Relaxed crystal structures

SrHf4(PO4)6 (R-3), relaxed in r2SCAN:
{"group": "R-3", "cell": {"a": 8.676, "c": 23.381}, "sites": [["Sr", "3a", 0, 0, 0], ["Hf", "6c", 0, 0, 0.1493], ["Hf", "6c", 0, 0, 0.645], ["P", "18f", 0.2901, 0.007, 0.2521], ["O", "18f", 0.1907, 0.9945, 0.1966], ["O", "18f", 0.0677, 0.8483, 0.6979], ["O", "18f", 0.1785, 0.1839, 0.0886], ["O", "18f", 0.8395, 0.7801, 0.5977]]}

Na3Lu2(PO4)3 (C2/c), relaxed in r2SCAN:
{"group": "C2/c", "cell": {"a": 15.794, "b": 9.182, "c": 9.157, "beta": 125.46}, "sites": [["Lu", "8f", 0.0989, 0.2599, 0.0506], ["P", "4e", 0, 0.0499, 0.25], ["P", "8f", 0.3401, 0.0939, 0.2235], ["O", "8f", 0.1671, 0.4285, 0.2594], ["O", "8f", 0.4355, 0.453, 0.0818], ["O", "8f", 0.26, 0.1681, 0.2448], ["O", "8f", 0.3174, 0.1245, 0.0393], ["O", "8f", 0.447, 0.1573, 0.3689], ["O", "8f", 0.0776, 0.1429, 0.2405], ["Na", "4d", 0.25, 0.25, 0.5], ["Na", "8f", 0.824, 0.0686, 0.7609]]}

Rb3Lu2(PO4)3 (C2/c), relaxed in r2SCAN:
{"group": "C2/c", "cell": {"a": 16.195, "b": 9.491, "c": 9.562, "beta": 123.62}, "sites": [["Lu", "8f", 0.0897, 0.2557, 0.0407], ["P", "4e", 0, 0.05, 0.25], ["P", "8f", 0.3513, 0.0945, 0.2421], ["O", "8f", 0.1442, 0.4356, 0.2219], ["O", "8f", 0.4371, 0.4525, 0.0957], ["O", "8f", 0.2519, 0.1547, 0.2063], ["O", "8f", 0.3562, 0.1235, 0.0882], ["O", "8f", 0.4385, 0.1731, 0.3941], ["O", "8f", 0.0665, 0.1445, 0.2213], ["Rb", "4d", 0.25, 0.25, 0.5], ["Rb", "8f", 0.824, 0.0816, 0.7429]]}

Cs3PO4 (Pmmn), relaxed in r2SCAN:
{"group": "Pmmn", "origin": 2, "cell": {"a": 6.158, "b": 8.837, "c": 6.451}, "sites": [["Cs", "2a", 0.25, 0.25, 0.207], ["Cs", "4e", 0.25, 0.0053, 0.7215], ["P", "2b", 0.25, 0.75, 0.3012], ["O", "4e", 0.25, 0.6046, 0.1666], ["O", "4f", 0.5456, 0.25, 0.556]]}

Cs3PO4 (Pnma), no spin, relaxed in r2SCAN:
{"group": "Pnma", "cell": {"a": 12.239, "b": 8.933, "c": 6.478}, "sites": [["Cs", "8d", 0.1452, -0.008, 0.8176], ["Cs", "4c", 0.4238, 0.25, 0.8595], ["P", "4c", 0.1123, 0.25, 0.2264], ["O", "8d", 0.1053, 0.1069, 0.3618], ["O", "4c", 0.2219, 0.25, 0.1044], ["O", "4c", 0.0163, 0.25, 0.0682]]}

Rb3Lu(PO4)2 (P-3), relaxed in r2SCAN:
{"group": "P-3", "cell": {"a": 9.761, "c": 8.043}, "sites": [["Rb", "1a", 0, 0, 0], ["Rb", "2d", "1/3", "2/3", 0.0047], ["Rb", "6g", 0.0036, 0.336, 0.2428], ["Lu", "1b", 0, 0, 0.5], ["Lu", "2d", "1/3", "2/3", 0.5231], ["P", "6g", 0.0081, 0.6703, 0.2796], ["O", "6g", 0.0055, 0.1865, 0.6579], ["O", "6g", 0.0488, 0.6899, 0.0958], ["O", "6g", 0.1416, 0.663, 0.3777], ["O", "6g", 0.1513, 0.4836, 0.6881]]}

LuPO4 (R-3c), no spin, relaxed in r2SCAN:
{"group": "R-3c", "cell": {"a": 8.941, "c": 22.121}, "sites": [["Lu", "6b", 0, 0, 0], ["Lu", "12c", 0, 0, 0.1499], ["P", "18e", 0.3055, 0, 0.25], ["O", "36f", 0.2168, 0.0136, 0.1936], ["O", "36f", 0.1778, 0.1733, 0.074]]}

Ba3Lu4(PO4)6 (P21), relaxed in r2SCAN:
{"group": "P2_1", "cell": {"a": 10.182, "b": 10.34, "c": 10.278, "beta": 89.95}, "sites": [["Ba", "2a", 0.0622, 0.067, 0.817], ["Ba", "2a", 0.5644, 0.4289, 0.6582], ["Ba", "2a", 0.308, 0.322, 0.0395], ["Lu", "2a", 0.5814, 0.5898, 0.3083], ["Lu", "2a", 0.0794, 0.9085, 0.1955], ["Lu", "2a", 0.8341, 0.8561, 0.5998], ["Lu", "2a", 0.3238, 0.654, 0.8766], ["P", "2a", 0.6164, 0.4574, -0.0043], ["P", "2a", 0.1195, 0.0434, 0.4968], ["P", "2a", 0.4815, 0.256, 0.3832], ["P", "2a", 0.9957, 0.2446, 0.1073], ["P", "2a", 0.2749, 0.6256, 0.2057], ["P", "2a", 0.7736, 0.8706, 0.2898], ["O", "2a", 0.6655, 0.545, 0.107], ["O", "2a", 0.1697, 0.9603, 0.3822], ["O", "2a", 0.5329, 0.3963, 0.3855], ["O", "2a", 0.0371, 0.1017, 0.1065], ["O", "2a", 0.4102, 0.6906, 0.2202], ["O", "2a", 0.9138, 0.8166, 0.2987], ["O", "2a", 0.7257, 0.4391, 0.8948], ["O", "2a", 0.23, 0.057, 0.5996], ["O", "2a", 0.4803, 0.2043, 0.5243], ["O", "2a", 1.0208, 0.2971, 0.9673], ["O", "2a", 0.1628, 0.7177, 0.24], ["O", "2a", 0.6793, 0.7684, 0.232], ["O", "2a", 0.5711, 0.3274, 0.0548], ["O", "2a", 0.0781, 0.1745, 0.4451], ["O", "2a", 0.3436, 0.2464, 0.3234], ["O", "2a", 0.853, 0.2691, 0.1461], ["O", "2a", 0.2541, 0.5799, 0.0636], ["O", "2a", 0.7239, 0.9109, 0.424], ["O", "2a", 0.4966, 0.5175, 0.9264], ["O", "2a", 0.0043, 0.9787, 0.5692], ["O", "2a", 0.5723, 0.1669, 0.3047], ["O", "2a", 0.0858, 0.3264, 0.1957], ["O", "2a", 0.2719, 0.5047, 0.2902], ["O", "2a", 0.7747, 0.9823, 0.1915]]}
